Relaxed point defects in CuCdGaS3 (Cm)

Each is one defect in a periodic cell, named by the atoms that it adds and removes. Nearby atoms may have rearranged, and its site needn't be the most stable one. Unless it was free, the lattice is the bulk crystal's, which may come from another functional.

One S vacancy (Cd8Cu8Ga8S23, charge +2), loosely relaxed in r2SCAN:
47
Lattice="2.3678 7.6942 -5.0173 2.3678 -7.6942 -5.0173 -10.4908 0 -4.9899" pbc="T T T"
Cd -2.92 -0.003 -13.449
S -2.964 -1.961 -11.943
S -2.963 1.955 -11.945
Ga -5.255 -1.952 -11.83
Ga -5.254 1.945 -11.828
Ga 1.472 0.002 -11.359
S -5.92 -3.874 -10.675
S -5.906 -0.004 -10.676
S -5.917 3.867 -10.673
Cu -8.122 -3.867 -10.003
Cu -1.712 -1.942 -10.002
Cu -1.716 1.943 -10.004
Cu -8.118 3.863 -10
S -8.555 -5.777 -8.861
S -8.539 -1.926 -8.912
S -2.126 0.001 -8.899
S -8.539 1.922 -8.91
S -8.555 5.774 -8.863
S -2.169 -3.85 -8.843
S -2.173 3.85 -8.843
Cd -4.656 -3.849 -8.473
Cd -4.595 -0.005 -8.5
Cd -4.657 3.839 -8.466
Cd 1.839 -1.943 -8.389
Cd 1.841 1.941 -8.382
S -5.323 -1.902 -6.993
S 1.101 -0.004 -6.959
S -5.322 1.891 -6.99
S 1.131 -3.878 -6.945
Ga -1.11 -3.849 -6.863
Ga -7.586 -1.967 -6.892
Ga -1.161 0.003 -6.884
Ga -7.584 1.96 -6.891
Ga -1.107 3.842 -6.867
S 1.134 3.882 -6.943
S -8.266 -0.004 -5.774
S -1.795 -1.929 -5.664
S -1.795 1.932 -5.659
S -1.864 5.775 -5.65
S -1.863 -5.779 -5.64
Cu -3.928 -2.418 -5.367
Cu -3.928 2.416 -5.365
Cu 2.379 -0.002 -5.052
Cu -10.445 0 -4.979
Cd -0.493 -1.969 -3.465
Cd -0.493 1.973 -3.462
S -1.183 0.001 -1.974

One S vacancy (Cd8Cu8Ga8S23, charge -2), loosely relaxed in r2SCAN:
47
Lattice="2.3678 7.6942 -5.0173 2.3678 -7.6942 -5.0173 -10.4908 0 -4.9899" pbc="T T T"
Cu -5.742 -0.002 -14.932
S -6.103 -1.877 -13.669
S -6.093 1.868 -13.655
S -2.923 -1.97 -11.995
S -2.9 1.977 -11.995
Ga -5.259 -1.824 -11.414
Ga -5.224 1.834 -11.409
S -5.86 -4.064 -10.645
S -5.852 4.06 -10.645
Cu -1.684 -1.896 -10.072
Cu -1.664 1.901 -10.065
Cu -8.067 -3.995 -9.964
Cu -8.059 3.984 -9.971
Cd -5.051 0.009 -9.401
S -2.105 -3.862 -8.937
S -8.518 -1.984 -8.909
S -2.274 0.003 -8.947
S -8.513 1.976 -8.907
S -2.11 3.864 -8.937
Cd -4.611 -3.802 -8.44
Cd 1.929 -1.939 -8.428
Cd 1.937 1.928 -8.418
Cd -4.616 3.808 -8.426
S -5.264 -1.734 -7.146
S -5.263 1.736 -7.137
Ga -1.27 -0.003 -6.969
S 1.022 -0.007 -7.009
Ga -1.14 -3.879 -6.909
S 1.144 -3.878 -6.943
Ga -7.499 -1.864 -6.86
Ga -7.498 1.862 -6.854
Ga -1.142 3.876 -6.909
S 1.142 3.872 -6.944
S -1.832 -1.944 -5.699
S -8.249 -0.003 -5.672
S -1.829 1.94 -5.699
S -1.771 -5.779 -5.636
S -1.782 5.777 -5.639
Cu -4.101 -1.895 -5.14
Cu -4.096 1.895 -5.134
Cu 1.83 -0.003 -4.88
S -4.489 0 -3.874
Cd -0.518 -1.92 -3.469
Cd -0.513 1.916 -3.47
Cd -7.003 -0.001 -3.381
Ga -3.496 -0.002 -1.85
S -1.211 -0.001 -1.925

One S vacancy (Cd8Cu8Ga8S23, charge +1, atomic moments summing to 0.6 μB), relaxed in r2SCAN:
47
Lattice="2.3678 7.6942 -5.0173 2.3678 -7.6942 -5.0173 -10.4908 0 -4.9899" pbc="T T T"
Cu -5.74 0 -14.999
Cd -2.854 -0.002 -13.431
S -2.958 -1.955 -11.919
S -2.957 1.952 -11.921
Ga -5.252 -1.951 -11.825
Ga -5.251 1.946 -11.823
S -5.914 -3.872 -10.654
S -5.897 -0.003 -10.656
S -5.911 3.867 -10.651
Cu -1.646 -1.953 -10
Cu -1.648 1.951 -10.002
S -8.547 -1.931 -8.891
S -2.098 -0.001 -8.891
S -8.547 1.929 -8.891
S -8.551 5.768 -8.851
S -8.549 -5.77 -8.849
S -2.158 -3.84 -8.823
S -2.159 3.836 -8.824
Cd 1.814 -1.909 -8.478
Cd -4.562 -0.002 -8.479
Cd 1.818 1.907 -8.475
Cd -4.634 -3.852 -8.448
Cd -4.634 3.847 -8.443
S 1.133 -3.837 -6.973
S -5.309 -1.898 -6.964
S 1.129 -0.001 -6.961
S -5.308 1.892 -6.961
S 1.134 3.836 -6.973
Ga -7.578 -1.963 -6.88
Ga -1.133 -0.001 -6.868
Ga -7.577 1.957 -6.879
Ga -1.12 -3.865 -6.816
Ga -1.119 3.862 -6.818
S -8.268 -0.003 -5.753
S -1.836 -5.757 -5.667
S -1.836 5.755 -5.671
S -1.775 -1.913 -5.632
S -1.773 1.911 -5.632
Cu -3.915 -2.375 -5.304
Cu -3.913 2.369 -5.301
Cu 2.347 -3.862 -5.03
Cu 2.374 -0.001 -5.031
Cu 2.35 3.859 -5.029
Cd -0.511 -1.901 -3.381
Cd -0.509 1.899 -3.379
Ga -3.58 0.001 -1.99
S -1.266 -0.001 -1.911

One S vacancy (Cd8Cu8Ga8S23, charge -1, atomic moments summing to 0.7 μB), relaxed in r2SCAN:
47
Lattice="2.3678 7.6942 -5.0173 2.3678 -7.6942 -5.0173 -10.4908 0 -4.9899" pbc="T T T"
Cu -5.738 -0.001 -14.95
S -6.123 -1.874 -13.696
S -6.119 1.868 -13.687
S -2.909 -1.947 -11.964
S -2.903 1.952 -11.968
Ga -5.207 -1.829 -11.544
Ga -5.196 1.826 -11.535
S -5.843 -3.986 -10.639
S -5.841 3.983 -10.641
Cu -8.061 -3.977 -9.963
Cu -1.673 -1.905 -10.033
Cu -1.669 1.908 -10.034
Cu -8.057 3.97 -9.968
Cd -5.016 0.008 -9.336
S -2.102 -3.88 -8.929
S -8.526 -1.983 -8.897
S -2.269 0.001 -8.93
S -8.525 1.979 -8.897
S -2.108 3.881 -8.93
Cd -4.589 -3.816 -8.412
Cd 1.892 -1.943 -8.418
Cd 1.895 1.933 -8.414
Cd -4.595 3.82 -8.406
S -5.268 -1.737 -7.162
S -5.269 1.741 -7.155
S 1.026 -0.005 -6.994
Ga -1.137 -3.881 -6.897
S 1.148 -3.885 -6.933
Ga -7.505 -1.882 -6.861
Ga -1.269 -0.002 -6.946
Ga -7.507 1.881 -6.859
Ga -1.139 3.878 -6.898
S 1.145 3.879 -6.935
S -1.835 -1.947 -5.7
S -8.251 -0.002 -5.668
S -1.832 1.944 -5.7
S -1.786 -5.778 -5.635
S -1.789 5.776 -5.636
Cu -4.097 -1.89 -5.15
Cu -4.092 1.889 -5.147
Cu 1.828 -0.002 -4.869
S -4.494 -0.001 -3.879
Cd -0.536 -1.917 -3.471
Cd -0.534 1.912 -3.47
Cd -6.989 0 -3.4
S -1.219 -0.002 -1.926
Ga -3.504 -0.001 -1.849

One Ga vacancy (Cd8Cu8Ga7S24, charge -3), loosely relaxed in r2SCAN:
47
Lattice="2.3678 7.6942 -5.0173 2.3678 -7.6942 -5.0173 -10.4908 0 -4.9899" pbc="T T T"
S -2.968 -1.886 -11.959
S -2.968 1.883 -11.959
Ga -5.225 -1.924 -11.883
Ga -5.225 1.921 -11.883
S -5.893 -3.864 -10.666
S -5.893 3.862 -10.667
S -5.901 -0.002 -10.647
Cu -1.642 -1.969 -10.031
Cu -1.642 1.969 -10.036
S -8.573 -5.796 -8.873
S -2.134 -3.871 -8.875
S -8.599 -1.935 -8.88
S -2.106 -0.002 -8.897
S -8.597 1.935 -8.882
S -2.135 3.866 -8.875
S -8.573 5.797 -8.873
Cd 1.746 -1.957 -8.582
Cd 1.746 1.956 -8.581
Cd -4.581 -3.906 -8.429
Cd -4.563 -0.002 -8.427
Cd -4.582 3.904 -8.429
S 1.105 -3.821 -6.982
S -5.322 -1.948 -6.984
S 1.134 -0.001 -7.017
S -5.324 1.944 -6.986
S 1.104 3.819 -6.981
Ga -7.595 -1.907 -6.873
Ga -1.141 -0.001 -6.853
Ga -7.596 1.905 -6.873
Ga -1.191 -3.886 -6.798
Ga -1.192 3.881 -6.798
S -1.849 -5.706 -5.691
S -1.817 -1.9 -5.672
S -1.82 1.896 -5.671
S -1.85 5.7 -5.69
S -8.208 -0.001 -5.633
Cu 2.347 -3.866 -5.041
Cu -4.068 -1.842 -5.012
Cu 2.338 -0.001 -5.043
Cu -4.076 1.839 -5.012
Cu 2.347 3.867 -5.041
S -4.351 -0.003 -3.785
Cd -6.716 -0.002 -3.43
Cd -0.626 -1.804 -3.344
Cd -0.624 1.804 -3.348
S -1.357 0.002 -1.901
Cu 0.016 0.003 -0.123

One Ga vacancy (Cd8Cu8Ga7S24, charge -2, atomic moments summing to 0.8 μB), loosely relaxed in r2SCAN:
47
Lattice="2.3678 7.6942 -5.0173 2.3678 -7.6942 -5.0173 -10.4908 0 -4.9899" pbc="T T T"
S -2.963 -1.895 -11.972
S -2.964 1.884 -11.971
Ga -5.232 -1.92 -11.891
Ga -5.231 1.919 -11.89
S -5.892 -3.857 -10.669
S -5.901 -0.002 -10.657
S -5.892 3.855 -10.666
Cu -1.636 -1.966 -10.043
Cu -1.639 1.953 -10.046
S -8.571 -5.791 -8.883
S -8.585 -1.934 -8.875
S -2.116 -0.005 -8.892
S -8.585 1.931 -8.875
S -2.136 3.833 -8.859
S -8.571 5.793 -8.884
S -2.142 -3.837 -8.849
Cd 1.753 -1.939 -8.597
Cd 1.752 1.94 -8.595
Cd -4.608 -3.894 -8.435
Cd -4.578 -0.01 -8.448
Cd -4.597 3.885 -8.438
S 1.118 -3.805 -6.99
S -5.322 -1.939 -6.962
S 1.137 -0.001 -7.017
S -5.323 1.926 -6.97
S 1.118 3.804 -6.986
Ga -7.604 -1.907 -6.861
Ga -1.129 -0.005 -6.852
Ga -7.607 1.903 -6.86
Ga -1.161 -3.872 -6.776
Ga -1.161 3.874 -6.789
S -1.851 -5.706 -5.715
S -1.816 -1.893 -5.654
S -1.806 1.891 -5.658
S -1.851 5.708 -5.72
S -8.214 -0.002 -5.618
Cu 2.349 -3.86 -5.043
Cu -4.102 -1.884 -4.974
Cu 2.34 -0.002 -5.043
Cu -4.085 1.912 -5.001
Cu 2.348 3.859 -5.039
S -4.351 0.017 -3.864
Cd -6.755 -0.006 -3.426
Cd -0.6 -1.808 -3.325
Cd -0.6 1.802 -3.319
S -1.381 -0.006 -1.902
Cu 0.004 0.004 -0.122

One interstitial S atom (Cd8Cu8Ga8S25, charge -2), loosely relaxed in r2SCAN:
49
Lattice="2.3678 7.6942 -5.0173 2.3678 -7.6942 -5.0173 -10.4908 0 -4.9899" pbc="T T T"
S -2.975 -1.883 -12.013
Ga -5.278 -1.689 -12.041
Ga -5.113 1.921 -11.88
S -2.932 1.921 -11.474
S -5.96 -3.428 -10.937
S -5.969 0.092 -10.714
S -5.972 3.747 -10.714
Cu -1.721 -1.898 -10.065
Cu -1.637 1.921 -9.653
S -5.548 -5.772 -9.414
S -8.6 -5.772 -8.888
S -2.086 -3.84 -8.924
S -2.163 -0.074 -8.769
S -8.493 1.921 -8.751
S -2.163 3.915 -8.771
Cd -4.698 -0.012 -8.496
Cd -4.698 3.856 -8.499
Cd -4.552 -3.819 -8.417
Cd 1.851 -1.905 -8.388
Cd 1.832 1.921 -8.421
S 1.072 -3.889 -7.041
Ga -7.646 -2.164 -7.021
S -5.343 -1.967 -6.993
S -5.322 1.923 -6.991
Ga -1.179 -3.872 -6.88
S 1.076 0.008 -6.912
S 1.077 3.835 -6.913
Ga -1.182 -0.05 -6.777
Ga -1.181 3.892 -6.778
Ga -7.616 1.926 -6.597
S -8.329 -0.422 -5.919
S -1.859 -5.774 -5.636
S -1.84 -1.989 -5.61
S -1.834 1.922 -5.643
S -1.838 5.83 -5.609
Cu 2.412 -3.916 -5.196
Cu -4.072 1.92 -5.068
Cu -4.088 -1.956 -5.047
Cu 2.332 0.007 -4.956
Cu 2.329 3.835 -4.955
S 1.878 -2.04 -4.056
S 1.876 5.884 -4.058
S -4.454 -0.014 -3.906
Cd -0.463 1.924 -3.491
Cd -0.517 -1.947 -3.374
Cd -6.921 -0.035 -3.407
S -1.295 0.039 -2.03
Ga -3.546 0.02 -1.863
Cu 0.041 0.065 -0.184

One interstitial S atom (Cd8Cu8Ga8S25, charge -1, atomic moments summing to 0.7 μB), relaxed in r2SCAN:
49
Lattice="2.3678 7.6942 -5.0173 2.3678 -7.6942 -5.0173 -10.4908 0 -4.9899" pbc="T T T"
Cd -2.018 0.022 -12.954
S -2.984 -1.976 -11.935
Ga -5.266 -1.761 -11.943
Ga -5.178 1.947 -11.857
S -2.943 2.043 -11.576
S -5.934 -3.57 -10.826
S -5.93 0.076 -10.69
S -5.933 3.828 -10.693
Cu -1.717 -1.943 -9.995
Cu -1.628 1.94 -9.738
S -5.499 -6.253 -9.577
S -8.541 -2.015 -9.043
S -8.604 -5.728 -8.855
S -2.169 -3.871 -8.878
S -8.5 1.997 -8.862
S -8.602 5.843 -8.941
S -2.15 -0.043 -8.811
S -2.13 3.922 -8.788
Cd -4.684 -3.985 -8.536
Cd -4.659 -0.032 -8.461
Cd -4.632 3.845 -8.498
Cd 1.82 -1.893 -8.4
Cd 1.811 1.962 -8.413
S 1.064 -3.876 -7.038
Ga -7.567 -2.089 -6.989
S -5.301 -1.998 -7.009
S -5.297 1.921 -7.001
S 1.094 3.903 -6.955
Ga -1.195 -3.862 -6.865
S 1.089 0.032 -6.932
Ga -1.173 -0.008 -6.805
Ga -7.583 1.957 -6.751
Ga -1.163 3.901 -6.782
S -8.674 -0.301 -6.301
S -1.854 -5.77 -5.631
S -1.824 -1.942 -5.628
S -1.836 1.939 -5.641
S -1.854 5.819 -5.611
Cu 2.389 -3.909 -5.179
Cu 2.261 -7.649 -5.052
Cu -4.065 -1.938 -5.059
Cu 2.342 0.033 -4.984
Cu -4.07 1.924 -5.048
Cu 2.351 3.896 -5.039
S -4.456 -0.015 -3.888
Cd -0.466 1.915 -3.47
Cd -0.466 -1.875 -3.405
S -1.318 0.048 -1.988
Ga -3.538 0.018 -1.854

One interstitial Cd atom (Cd9Cu8Ga8S24, charge +2), loosely relaxed in r2SCAN:
49
Lattice="2.3678 7.6942 -5.0173 2.3678 -7.6942 -5.0173 -10.4908 0 -4.9899" pbc="T T T"
Ga -5.199 -1.872 -11.962
S -2.936 -1.931 -11.96
S -2.99 1.872 -12.029
Ga -5.295 1.907 -11.855
S -5.978 -3.869 -10.947
S -5.895 -0.029 -10.687
S -5.905 3.827 -10.672
Cu -8.092 -3.865 -9.989
Cu -1.703 -2.032 -10.026
Cu -1.941 1.827 -9.794
S -8.52 1.871 -8.96
S -8.516 5.796 -8.958
S -8.55 -5.781 -8.89
S -8.532 -1.948 -8.884
Cd -5.023 -3.874 -8.761
S -2.236 -3.87 -8.786
S -2.132 -0.13 -8.848
S -2.19 3.872 -8.809
Cd 1.891 -1.869 -8.521
Cd -4.604 0.01 -8.483
Cd 1.852 1.916 -8.403
Cd -4.711 3.822 -8.429
S 1.316 -3.854 -7.039
S -5.325 -1.957 -7.004
S 1.121 -0.025 -6.976
S 1.115 3.833 -6.951
Ga -0.867 -3.87 -6.948
Ga -7.566 1.834 -6.948
S -5.302 1.881 -6.943
Ga -7.627 -1.952 -6.838
Ga -1.131 0.025 -6.845
Ga -1.127 3.834 -6.796
Cd -3.592 -3.957 -6.355
S -1.709 -5.766 -5.67
S -1.709 -1.959 -5.653
S -8.253 -0.017 -5.676
S -1.86 1.923 -5.66
S -1.854 5.748 -5.658
Cu 2.387 -0.059 -5.072
Cu -3.981 -1.828 -4.951
Cu -4.082 1.977 -4.996
Cu 2.371 3.834 -5.03
S -4.484 0.044 -3.863
Cd -6.949 -0.088 -3.484
Cd -0.48 1.852 -3.503
Cd -0.494 -1.94 -3.375
S -1.244 0.003 -1.961
Ga -3.498 -0.058 -1.851
Cu 0.026 0.027 -0.059

One interstitial Cd atom (Cd9Cu8Ga8S24, charge +1, atomic moments summing to 0.7 μB), loosely relaxed in r2SCAN:
49
Lattice="2.3678 7.6942 -5.0173 2.3678 -7.6942 -5.0173 -10.4908 0 -4.9899" pbc="T T T"
S -2.975 -1.905 -11.999
S -2.981 1.895 -12.02
Ga -5.241 -1.893 -11.944
Ga -5.261 1.913 -11.877
S -5.983 -3.865 -10.845
S -5.899 -0.018 -10.692
S -5.908 3.827 -10.684
Cu -1.659 -1.966 -10.129
Cu -8.104 -0.037 -10.032
Cu -1.999 1.786 -9.792
S -2.099 -3.867 -9.013
S -8.529 -5.783 -8.899
S -8.515 -1.953 -8.895
S -8.56 1.891 -8.936
S -8.561 5.765 -8.94
Cd -4.662 -3.842 -8.799
S -2.131 -0.157 -8.819
S -2.232 3.873 -8.785
Cd 1.837 -1.911 -8.481
Cd -4.608 -0.019 -8.489
Cd 1.877 1.876 -8.439
Cd -4.746 3.826 -8.426
S 1.148 -3.861 -7.014
S -5.321 -1.965 -7.002
S 1.145 -0.022 -6.964
S -5.339 1.862 -6.979
S 1.138 3.824 -7.001
Ga -1.082 -3.864 -6.924
Ga -7.601 -1.956 -6.858
Ga -7.606 1.859 -6.922
Ga -1.104 0.059 -6.819
Ga -1.101 3.826 -6.819
Cd -3.584 -3.953 -6.214
S -8.25 -0.026 -5.675
S -1.823 1.948 -5.673
S -1.81 5.71 -5.673
S -1.733 -5.954 -5.615
S -1.721 -1.784 -5.589
Cu -4.04 1.911 -5.087
Cu 2.362 3.827 -5.056
Cu 2.333 -3.868 -5.048
Cu -10.452 -0.002 -5.016
Cu -4.004 -1.765 -4.94
S -4.486 0.072 -3.823
Cd -6.952 -0.038 -3.475
Cd -0.532 1.881 -3.465
Cd -0.468 -1.915 -3.395
S -1.209 -0.01 -1.946
Ga -3.461 -0.094 -1.82

One interstitial Ga atom (Cd8Cu8Ga9S24, charge +3), loosely relaxed in r2SCAN:
49
Lattice="2.3678 7.6942 -5.0173 2.3678 -7.6942 -5.0173 -10.4908 0 -4.9899" pbc="T T T"
S -3.005 1.941 -12.049
Ga -5.273 -1.919 -11.903
S -2.994 -1.753 -11.884
Ga -5.366 1.787 -11.939
S -5.954 -3.851 -10.743
S -5.969 -0.038 -10.66
S -5.657 3.843 -10.584
Cu -1.642 -1.918 -10.021
Cu 4.681 0.012 -10.046
Cu -1.713 1.941 -10.029
Cu -8.108 3.844 -9.996
S -8.626 -5.756 -8.925
S -2.058 -3.85 -8.917
S -8.628 -1.946 -8.926
S -2.079 -0.001 -8.889
S -8.553 1.916 -8.914
S -8.552 5.772 -8.913
Cd -4.494 -3.851 -8.739
S -2.192 3.844 -8.746
Cd -4.514 0.141 -8.601
Cd 1.752 1.876 -8.501
Cd 1.834 -1.926 -8.433
Cd -4.661 3.844 -7.921
S 1.111 -3.849 -6.975
S -5.374 -1.948 -7.033
S 1.111 -0.008 -6.967
S 1.223 3.847 -6.983
Ga -1.137 -3.849 -6.866
Ga -7.735 -1.796 -6.923
S -5.361 1.746 -6.868
Ga -7.641 1.913 -6.887
Ga -1.137 0 -6.844
Ga -0.992 3.844 -6.652
Ga -5.663 -3.85 -5.776
S -1.876 -5.759 -5.702
S -1.877 -1.938 -5.704
S -1.814 1.925 -5.656
S -1.813 5.763 -5.655
S -8.336 0.03 -5.645
Cu 2.344 -3.851 -5.061
Cu -4.078 -1.944 -5.009
Cu 2.311 -0.019 -5.029
Cu -4.011 1.913 -5.003
S -4.448 -0.003 -3.87
Cd -6.883 -0.149 -3.585
Cd -0.618 -1.877 -3.486
Cd -0.535 1.923 -3.416
S -1.259 0.006 -1.948
Ga -3.508 -0.004 -1.824

One interstitial Ga atom (Cd8Cu8Ga9S24, charge +1), loosely relaxed in r2SCAN:
49
Lattice="2.3678 7.6942 -5.0173 2.3678 -7.6942 -5.0173 -10.4908 0 -4.9899" pbc="T T T"
S -2.999 -1.889 -11.984
S -2.975 1.935 -11.995
Ga -5.273 -1.896 -11.926
Ga -5.258 1.929 -11.85
S -6.005 -3.854 -10.795
S -5.911 -0.004 -10.673
S -5.93 3.84 -10.657
S 0.597 1.755 -10.597
Cu -1.681 -1.912 -10.108
Cu -1.666 1.784 -9.926
S -2.087 -3.85 -9.039
S -8.521 -5.763 -8.88
S -8.522 -1.934 -8.88
S -8.618 1.913 -8.916
S -8.614 5.776 -8.914
Cd -4.604 -3.857 -8.783
S -2.139 -0.084 -8.828
S -2.228 3.844 -8.798
Cd -4.609 0 -8.471
Cd 1.778 -1.952 -8.439
Cd 1.891 1.889 -8.42
Cd -4.745 3.842 -8.407
S 0.986 -3.848 -6.952
S -5.342 -1.949 -6.982
S 1.139 -0.01 -6.961
S -5.366 1.878 -6.97
S 1.134 3.847 -7.001
Ga -1.293 -3.849 -6.886
Ga -7.64 1.884 -6.913
Ga -7.625 -1.946 -6.834
Ga -1.108 0.062 -6.821
Ga -1.103 3.844 -6.814
Ga -3.726 -3.849 -6.165
S -8.271 -0.01 -5.658
S -1.83 1.954 -5.675
S -1.828 5.733 -5.674
S -1.77 -1.757 -5.573
Cu 2.291 -3.848 -5.057
Cu -4.049 1.905 -5.093
Cu -10.477 0.003 -4.992
Cu 2.365 -0.007 -5.027
Cu 2.335 3.844 -5.036
Cu -4.04 -1.787 -4.914
S -4.507 0.078 -3.809
Cd -6.977 -0.012 -3.451
Cd -0.477 -1.881 -3.396
Cd -0.595 1.95 -3.421
S -1.227 0.013 -1.931
Ga -3.475 -0.068 -1.804

One interstitial Ga atom (Cd8Cu8Ga9S24, charge +2, atomic moments summing to 0.8 μB), loosely relaxed in r2SCAN:
49
Lattice="2.3678 7.6942 -5.0173 2.3678 -7.6942 -5.0173 -10.4908 0 -4.9899" pbc="T T T"
S -2.978 -1.901 -11.956
S -2.981 1.936 -12.019
Ga -5.25 -1.883 -11.929
Ga -5.285 1.929 -11.844
S -6.005 -3.854 -10.842
S -5.914 -0.004 -10.674
S -5.928 3.842 -10.658
Cu -1.697 -1.952 -10.041
Cu -1.663 1.81 -9.969
S -8.538 -5.77 -8.879
S -2.151 -3.849 -8.903
S -8.536 -1.932 -8.879
S -8.581 1.903 -8.923
S -8.578 5.784 -8.921
Cd -4.713 -3.856 -8.792
S -2.139 -0.058 -8.849
S -2.231 3.845 -8.798
Cd 1.827 -1.916 -8.459
Cd -4.614 0.038 -8.482
Cd 1.875 1.904 -8.4
Cd -4.761 3.84 -8.407
S 1.117 -3.847 -6.974
S -5.348 -1.949 -7.002
S 1.115 -0.013 -6.959
S 1.116 3.848 -6.976
Ga -1.112 -3.848 -6.873
Ga -7.62 1.872 -6.915
S -5.348 1.888 -6.939
Ga -7.652 -1.94 -6.828
Ga -1.129 0.057 -6.837
Ga -1.119 3.846 -6.794
Ga -3.798 -3.85 -6.192
S -8.281 -0.008 -5.657
S -1.853 1.945 -5.657
S -1.85 5.745 -5.655
S -1.769 -5.832 -5.62
S -1.768 -1.865 -5.62
Cu 2.327 -3.852 -5.022
Cu -4.026 -1.814 -4.953
Cu 2.365 -0.019 -5.04
Cu -4.068 1.947 -5.023
Cu 2.342 3.844 -5.03
S -4.506 0.052 -3.831
Cd -6.981 -0.051 -3.465
Cd -0.492 -1.899 -3.381
Cd -0.545 1.916 -3.444
S -1.251 0.015 -1.938
Ga -3.497 -0.06 -1.819
Cu 0 0.01 -0.022

S in place of one Cu atom (Cd8Cu7Ga8S25, charge +1), relaxed in r2SCAN:
48
Lattice="2.3678 7.6942 -5.0173 2.3678 -7.6942 -5.0173 -10.4908 0 -4.9899" pbc="T T T"
S -5.608 0.01 -14.221
S -6.336 -1.987 -13.699
S -6.338 1.988 -13.694
S -2.969 -1.908 -11.956
S -2.97 1.912 -11.954
Ga -5.197 -1.954 -11.694
Ga -5.197 1.962 -11.688
S -5.882 -3.935 -10.645
S -5.909 0.002 -10.601
S -5.882 3.939 -10.638
Cu -1.674 -1.924 -10.046
Cu -1.67 1.919 -10.047
S -2.078 -3.865 -8.937
S -8.549 -1.995 -8.936
S -2.093 -0.003 -8.912
S -8.55 1.993 -8.936
S -2.074 3.858 -8.935
Cd -4.525 -3.929 -8.464
Cd 1.556 -1.935 -8.503
Cd 1.551 1.919 -8.505
Cd -4.52 3.933 -8.46
Cd -4.544 0 -8.411
S 1.115 -3.89 -6.986
S -5.238 -1.989 -7.035
S 1.101 -0.007 -6.96
Ga -7.483 1.942 -6.951
S -5.236 1.99 -7.036
S 1.116 3.876 -6.988
Ga -1.161 -3.86 -6.893
Ga -7.485 -1.94 -6.949
Ga -1.179 -0.005 -6.868
Ga -1.16 3.85 -6.889
S -8.03 0.002 -5.864
S -1.851 -5.8 -5.771
S -1.853 5.788 -5.765
S -1.834 -1.94 -5.708
S -1.829 1.929 -5.705
Cu -4.051 -1.908 -5.073
Cu -4.048 1.903 -5.075
Cu 2.35 -3.94 -5.032
Cu 2.334 -0.001 -5.014
Cu 2.344 3.938 -5.033
S -4.597 -0.002 -3.97
Cd -0.555 -1.901 -3.499
Cd -7.074 0.003 -3.477
Cd -0.553 1.885 -3.492
S -1.297 -0.01 -2.071
Ga -3.521 -0.009 -2.014

S in place of one Cd atom (Cd7Cu8Ga8S25, charge +1, atomic moments summing to 0.8 μB), relaxed in r2SCAN:
48
Lattice="2.3678 7.6942 -5.0173 2.3678 -7.6942 -5.0173 -10.4908 0 -4.9899" pbc="T T T"
S -2.855 -0.002 -12.958
Ga -5.338 -1.927 -11.814
S -2.984 -1.775 -11.823
S -2.984 1.77 -11.818
Ga -5.338 1.919 -11.811
S -5.893 -3.9 -10.686
S -5.894 3.892 -10.685
S -5.919 -0.004 -10.603
Cu -1.63 -1.916 -9.985
Cu -1.625 1.91 -9.986
S -8.553 -1.965 -8.957
S -8.552 1.96 -8.955
S -8.537 -5.797 -8.87
S -2.115 -3.861 -8.915
S -2.111 3.854 -8.913
S -8.544 5.791 -8.872
S -2.126 -0.003 -8.846
Cd -4.583 -3.967 -8.494
Cd 1.821 -1.926 -8.499
Cd 1.826 1.921 -8.501
Cd -4.579 3.96 -8.496
Cd -4.598 -0.004 -8.363
S 1.121 -3.853 -7.008
S -5.29 -2.043 -7.012
S 1.124 -0.002 -7.002
S -5.29 2.036 -7.014
S 1.122 3.846 -7.009
Ga -1.139 -3.854 -6.878
Ga -7.574 -1.898 -6.94
Ga -7.574 1.888 -6.938
Ga -1.137 3.849 -6.876
Ga -1.13 -0.004 -6.842
S -8.212 -0.006 -5.833
S -1.813 -5.785 -5.716
S -1.812 -1.937 -5.671
S -1.809 1.93 -5.669
S -1.817 5.779 -5.715
Cu 2.361 -3.901 -5.072
Cu 2.36 3.896 -5.071
Cu -4.028 -1.887 -5.022
Cu -10.363 -0.002 -5.026
Cu 2.334 -0.002 -5.048
Cu -4.025 1.883 -5.027
S -4.444 -0.001 -3.959
Cd -0.512 -1.903 -3.442
Cd -0.511 1.892 -3.437
Ga -3.499 -0.005 -1.938
S -1.227 -0.007 -1.934

S in place of one Ga atom (Cd8Cu8Ga7S25, charge +1), loosely relaxed in r2SCAN:
48
Lattice="2.3678 7.6942 -5.0173 2.3678 -7.6942 -5.0173 -10.4908 0 -4.9899" pbc="T T T"
S -2.951 -1.928 -11.98
S -2.956 1.926 -11.974
Ga -5.226 -1.902 -11.889
Ga -5.23 1.899 -11.882
S -5.893 -3.824 -10.678
S -5.9 -0.004 -10.671
S -5.89 3.824 -10.674
Cu -8.109 -3.843 -10.006
Cu -1.725 -2.015 -10.026
Cu -1.722 1.999 -10.016
Cu -8.104 3.846 -10.008
S -8.562 -5.782 -8.895
S -8.538 -1.918 -8.867
S -2.133 -0.008 -8.928
S -8.541 1.919 -8.872
S -8.564 5.782 -8.898
S -2.18 -3.908 -8.834
S -2.169 3.897 -8.832
Cd -4.593 -0.002 -8.464
Cd -4.655 -3.829 -8.435
Cd 1.825 -1.956 -8.443
Cd 1.826 1.943 -8.442
Cd -4.644 3.824 -8.437
S 1.141 -0.006 -6.979
S 1.096 -3.872 -6.919
S -5.331 -1.893 -6.932
Ga -1.117 -0.005 -6.925
S -5.332 1.891 -6.935
S 1.104 3.863 -6.924
Ga -1.179 -3.822 -6.806
Ga -7.603 -1.934 -6.827
Ga -7.604 1.936 -6.834
Ga -1.169 3.818 -6.801
S -1.813 -1.86 -5.694
S -1.81 1.85 -5.7
S -8.278 0.002 -5.624
S -1.93 -5.488 -5.491
S -1.929 5.47 -5.487
Cu -4.027 1.955 -5.053
Cu -4.027 -1.964 -5.049
Cu 2.361 0 -5.035
S -4.283 -0.004 -3.904
Cd -0.515 -2.071 -3.524
Cd -0.517 2.069 -3.528
Cd -6.952 0.002 -3.395
S -3.372 0.002 -2.064
S -1.259 0 -2.119
Cu -0.076 -0.001 -0.116
